Relaxed structures: F-43m HoAuSn(110) on I-42d CuInS2(110)

3 cells of HoAuSn(110) on 2 of CuInS2(110), with [1-1-2] along [1-10]; the film is strained by −3.4% and −4.4% in the plane and +3.4% along its normal. The learned potential PET-MAD placed the film on the substrate, for up to three pairs of terminations. DFT then relaxed up to 6 Å on each side of the interface, with the rest of the substrate held and the rest of the film rigid, and the same atoms of each slab alone.

The interface (30 Au, 24 Cu, 30 Ho, 24 In, 48 S and 30 Sn atoms), relaxed in r2SCAN+rVV10:
186
Lattice="4.4591 6.3681 0 -9.0945 6.3681 0 0 0 60.48" pbc="T T F"
S 1.046 3.769 7.197
S -1.272 10.137 7.197
S -1.075 0.843 7.321
S -3.393 7.211 7.321
In -5.427 5.997 7.929
In 1.35 5.997 7.929
Cu -0.854 2.984 7.997
Cu -3.172 9.352 7.997
Cu -4.719 3.312 9.179
Cu 2.058 3.312 9.179
S -2.435 3.916 9.266
In -9.027 6.399 9.346
In -2.251 6.399 9.346
S -4.753 10.284 9.266
S -6.765 7.344 9.486
S 0.012 7.344 9.486
S -5.639 4.064 11.171
S 1.138 4.064 11.171
In -1.183 3.179 11.281
Cu -5.688 6.367 11.281
Cu 1.089 6.367 11.281
In -3.501 9.547 11.281
S -3.504 7.072 11.406
S 3.273 7.072 11.406
S -6.908 7.072 13.118
S -0.131 7.072 13.118
Cu 0 0 13.23
In -4.547 3.184 13.23
In 2.229 3.184 13.23
Cu -2.318 6.368 13.23
S -2.231 4.072 13.343
S -4.549 10.441 13.343
S -1.072 0.888 15.061
S -3.39 7.256 15.061
Cu -1.159 3.184 15.174
In -5.706 6.368 15.174
In 1.071 6.368 15.174
Cu -3.477 9.552 15.174
S 1.028 3.888 15.287
S -1.29 10.256 15.287
S -2.36 3.888 17.005
S -4.678 10.256 17.005
In 0 0 17.117
Cu -4.547 3.184 17.117
Cu 2.23 3.184 17.117
In -2.318 6.368 17.117
S -6.778 7.256 17.23
S -0.001 7.257 17.23
S -5.619 4.072 18.948
S 1.157 4.073 18.948
In -1.159 3.184 19.061
Cu -5.706 6.368 19.061
Cu 1.071 6.368 19.061
In -3.477 9.552 19.061
S -3.519 7.072 19.174
S 3.257 7.072 19.174
S -6.908 7.072 20.892
S -0.131 7.072 20.892
Cu 0 0 21.004
In -4.547 3.184 21.004
In 2.23 3.184 21.004
Cu -2.318 6.368 21.004
S -2.231 4.072 21.117
S -4.549 10.441 21.117
S -1.072 0.888 22.835
S -3.39 7.256 22.835
Cu -1.159 3.184 22.948
In -5.706 6.368 22.948
In 1.071 6.368 22.948
Cu -3.477 9.552 22.948
S 1.028 3.888 23.061
S -1.29 10.256 23.061
Cu -4.385 3.072 24.711
S -4.747 10.318 24.669
S -2.261 3.836 24.846
Cu 2.184 3.281 24.943
In -2.288 6.309 24.884
S -6.86 7.356 24.904
In 4.371 6.42 24.983
S 0.019 7.207 25.071
S -5.519 4.056 26.478
Cu -5.621 6.391 26.546
In -3.353 9.504 26.525
S 1.135 4.209 26.736
In -1.118 3.182 26.995
S -3.459 7.05 26.964
S 3.12 7.089 27.08
Cu 0.874 6.496 27.213
S -7.008 7.117 28.322
S -4.294 10.377 28.562
In -6.734 9.643 28.717
In -5.645 4.892 28.817
Cu -4.634 12.636 28.782
S -1.912 4.384 29.067
S -0.198 7.268 29.119
Cu -2.499 6.794 29.163
Ho 0.152 4.957 30.748
Ho -7.246 7.023 31
Ho -1.291 8.856 30.99
Sn 3.437 5.98 31.145
Sn -4.171 7.963 31.104
Au -4.957 5.293 31.335
Au -6.582 9.747 31.34
Sn -2.774 3.712 31.359
Au 1.221 7.484 31.367
Au -1.031 4.352 33.477
Sn 1.183 2.745 33.618
Sn -6.383 4.835 33.624
Ho -3.409 5.891 33.631
Au -8.6 6.44 33.558
Sn -0.358 6.986 33.611
Au -2.637 8.552 33.556
Ho -4.949 10.132 33.59
Ho -1.804 1.633 33.659
Sn -2.583 3.798 36.009
Ho 0.357 4.821 36.011
Au -4.863 5.38 36.011
Sn 3.422 5.92 36.009
Ho -7.192 6.943 36.011
Au 1.142 7.503 36.011
Sn -4.128 8.043 36.009
Ho -1.188 9.066 36.011
Au -6.408 9.626 36.011
Ho -1.872 1.637 38.438
Sn 1.192 2.736 38.436
Au -1.088 4.319 38.438
Sn -6.357 4.859 38.436
Ho -3.417 5.882 38.438
Au -8.637 6.442 38.438
Sn -0.353 6.982 38.436
Au -2.633 8.564 38.438
Ho -4.962 10.127 38.438
Sn -2.583 3.798 40.863
Ho 0.357 4.821 40.865
Au -4.863 5.38 40.865
Sn 3.422 5.92 40.863
Ho -7.192 6.943 40.865
Au 1.142 7.503 40.865
Sn -4.128 8.043 40.863
Ho -1.188 9.066 40.865
Au -6.408 9.626 40.865
Ho -1.872 1.637 43.292
Sn 1.192 2.736 43.289
Au -1.088 4.319 43.292
Sn -6.357 4.859 43.289
Ho -3.417 5.882 43.292
Au -8.637 6.442 43.292
Sn -0.353 6.982 43.289
Au -2.633 8.564 43.292
Ho -4.962 10.127 43.292
Sn -2.583 3.798 45.716
Ho 0.357 4.821 45.719
Au -4.863 5.38 45.718
Sn 3.422 5.92 45.716
Ho -7.192 6.943 45.719
Au 1.142 7.503 45.718
Sn -4.128 8.043 45.716
Ho -1.188 9.066 45.719
Au -6.408 9.626 45.718
Ho -1.872 1.637 48.145
Sn 1.192 2.736 48.143
Au -1.088 4.319 48.145
Sn -6.357 4.859 48.143
Ho -3.417 5.882 48.145
Au -8.637 6.442 48.145
Sn -0.353 6.982 48.143
Au -2.633 8.564 48.145
Ho -4.962 10.127 48.145
Sn -2.614 3.79 50.583
Ho 0.326 4.809 50.619
Au -4.888 5.373 50.595
Sn 3.391 5.912 50.583
Ho -7.223 6.932 50.619
Au 1.116 7.496 50.595
Sn -4.159 8.035 50.583
Ho -1.219 9.055 50.619
Au -6.434 9.618 50.595
Ho -1.87 1.643 53.025
Ho -3.415 5.889 53.025
Ho -4.96 10.134 53.025
Au -0.964 4.375 53.062
Au -8.513 6.498 53.062
Au -2.509 8.62 53.062
Sn 1.25 2.776 53.252
Sn -6.3 4.899 53.252
Sn -0.295 7.022 53.252

The strained slab of F-43m HoAuSn(110) alone (30 Au, 30 Ho and 30 Sn atoms), relaxed in r2SCAN+rVV10:
90
Lattice="4.4591 6.3681 0 -9.0945 6.3681 0 0 0 35.84" pbc="T T F"
Sn -2.477 3.846 6.728
Sn 3.527 5.969 6.727
Sn -4.022 8.09 6.727
Ho 0.403 4.836 7.065
Au -4.75 5.426 7.08
Ho -7.147 6.959 7.065
Au 1.255 7.549 7.079
Ho -1.143 9.081 7.064
Au -6.294 9.672 7.078
Ho -1.895 1.598 9.441
Sn 1.162 2.703 9.425
Au -1.099 4.286 9.415
Sn -6.388 4.826 9.425
Ho -3.44 5.843 9.441
Au -8.649 6.409 9.414
Sn -0.384 6.949 9.425
Au -2.645 8.532 9.415
Ho -4.985 10.088 9.441
Sn -2.604 3.765 11.853
Ho 0.336 4.788 11.855
Au -4.884 5.348 11.855
Sn 3.4 5.888 11.853
Ho -7.214 6.911 11.855
Au 1.12 7.47 11.855
Sn -4.15 8.01 11.853
Ho -1.21 9.033 11.855
Au -6.429 9.593 11.855
Ho -1.894 1.604 14.282
Sn 1.17 2.703 14.279
Au -1.11 4.286 14.282
Sn -6.379 4.826 14.279
Ho -3.439 5.849 14.282
Au -8.659 6.409 14.282
Sn -0.375 6.949 14.279
Au -2.655 8.532 14.282
Ho -4.984 10.095 14.282
Sn -2.604 3.765 16.706
Ho 0.336 4.788 16.709
Au -4.884 5.348 16.709
Sn 3.4 5.888 16.706
Ho -7.214 6.911 16.709
Au 1.12 7.47 16.709
Sn -4.15 8.01 16.706
Ho -1.21 9.033 16.709
Au -6.429 9.593 16.709
Ho -1.894 1.604 19.135
Sn 1.17 2.703 19.133
Au -1.11 4.286 19.135
Sn -6.379 4.826 19.133
Ho -3.439 5.849 19.135
Au -8.659 6.409 19.135
Sn -0.375 6.949 19.133
Au -2.655 8.532 19.135
Ho -4.984 10.095 19.135
Sn -2.604 3.765 21.56
Ho 0.336 4.788 21.562
Au -4.884 5.348 21.562
Sn 3.4 5.888 21.56
Ho -7.214 6.911 21.562
Au 1.12 7.47 21.562
Sn -4.15 8.01 21.56
Ho -1.21 9.033 21.562
Au -6.429 9.593 21.562
Ho -1.894 1.604 23.989
Sn 1.17 2.703 23.987
Au -1.11 4.286 23.989
Sn -6.379 4.826 23.987
Ho -3.439 5.849 23.989
Au -8.659 6.409 23.989
Sn -0.375 6.949 23.987
Au -2.655 8.532 23.989
Ho -4.984 10.095 23.989
Sn -2.635 3.757 26.427
Au -4.91 5.34 26.439
Sn 3.369 5.88 26.427
Au 1.094 7.463 26.439
Sn -4.18 8.002 26.427
Au -6.455 9.586 26.439
Ho 0.304 4.776 26.462
Ho -7.245 6.899 26.462
Ho -1.241 9.022 26.462
Ho -1.891 1.611 28.868
Au -0.985 4.342 28.906
Ho -3.436 5.856 28.868
Au -8.535 6.465 28.906
Au -2.53 8.588 28.906
Ho -4.982 10.101 28.868
Sn 1.228 2.744 29.095
Sn -6.321 4.866 29.095
Sn -0.317 6.989 29.095
